Relaxed structures from a DFT study of the gas-phase ligand exchange ScCl3 + AlI3 → ScCl2I + AlClI2

They can include metastable forms and fragments. Learned potentials proposed many of the starting structures.

A free molecule (2 Cl, 1 I and 1 Sc atoms, singlet), relaxed in ωB97X-D3(BJ):
4
pbc="F F F"
Sc -0.031 0.077 -0.003
Cl -2.197 0.412 -0.566
Cl 1.301 1.858 0.415
I 0.927 -2.347 0.154

The products' complex (1 Al, 3 Cl, 3 I and 1 Sc atoms, singlet), relaxed in ωB97X-D3(BJ):
8
pbc="F F F"
Sc -1.205 0.225 -1.115
Cl -0.705 -1.422 0.629
Cl -3.299 1.046 -0.977
Cl 0.452 1.644 -0.001
Al 1.087 -0.165 1.197
I 0.979 0.364 3.568
I -0.366 -0.567 -3.44
I 3.057 -1.125 0.139

An intermediate (1 Al, 3 Cl, 3 I and 1 Sc atoms, singlet), relaxed in ωB97X-D3(BJ):
8
pbc="F F F"
Sc -1.544 -0.639 0.501
Cl -2.079 -0.67 2.693
Cl -3.118 -1.368 -0.944
Cl -0.595 1.517 -0.182
Al 1.467 0.647 -0.495
I 2.936 1.512 1.247
I 0.903 -1.84 0.039
I 2.031 0.84 -2.859
